Relaxed surfaces of PtSn (P63/mmc)

Miller indices refer to the conventional cell with roughly a = 4.1 Å, c = 5.5 Å. A slab's termination, or an adsorbate's site, needn't be the most stable one. Unless it was free, the lattice is the bulk crystal's, which may come from another functional.

A (10-10) slab (4 Pt and 4 Sn atoms), relaxed in RPBE:
8
Lattice="4.2152 0 0 0 5.5433 0 0 0 20.3641" pbc="T T F"
Sn 0 4.157 7.324
Pt 2.108 2.78 8.492
Pt 2.108 5.534 8.492
Sn 0 1.386 9.489
Sn 2.108 4.157 10.875
Pt 0 0.009 11.872
Pt 0 2.763 11.872
Sn 2.108 1.386 13.04

A (10-10) slab with CO added as an adsorbate (1 C, 1 O, 8 Pt and 8 Sn atoms), relaxed in RPBE with the first 8 atoms held:
18
Lattice="4.2152 5.5433 0 -4.2152 5.5433 0 0 0 20.3641" pbc="T T F"
Sn 0 4.157 6.074
Sn 0 9.701 6.074
Pt -2.108 2.78 7.242
Pt 2.108 2.78 7.242
Pt -2.108 5.534 7.242
Pt 2.108 5.534 7.242
Sn 0 1.386 8.239
Sn 0 6.929 8.239
Sn -2.118 4.158 9.609
Sn 2.121 4.158 9.607
Pt -0.002 0.036 10.644
Pt -0.002 8.28 10.643
Pt 0.004 2.78 10.928
Pt 0.004 5.535 10.928
Sn -2.107 6.922 11.961
Sn 2.108 6.937 11.961
C 0.023 4.158 12.441
O 0.041 4.158 13.624

A (10-10) slab with CO added as an adsorbate (1 C, 1 O, 8 Pt and 8 Sn atoms), relaxed in RPBE with the first 8 atoms held:
18
Lattice="4.2152 5.5433 0 -4.2152 5.5433 0 0 0 20.3641" pbc="T T F"
Sn 0 4.157 6.074
Sn 0 9.701 6.074
Pt -2.108 2.78 7.242
Pt 2.108 2.78 7.242
Pt -2.108 5.534 7.242
Pt 2.108 5.534 7.242
Sn 0 1.386 8.239
Sn 0 6.929 8.239
Sn -2.134 4.244 9.617
Sn 2.137 4.244 9.616
Pt 0.002 8.315 10.549
Pt 0.002 2.814 10.583
Pt 0.002 5.589 10.642
Pt -4.213 5.542 11.031
Sn -2.069 7.147 11.879
Sn 2.073 7.147 11.879
C 0 10.475 12.853
O 0 10.105 13.954
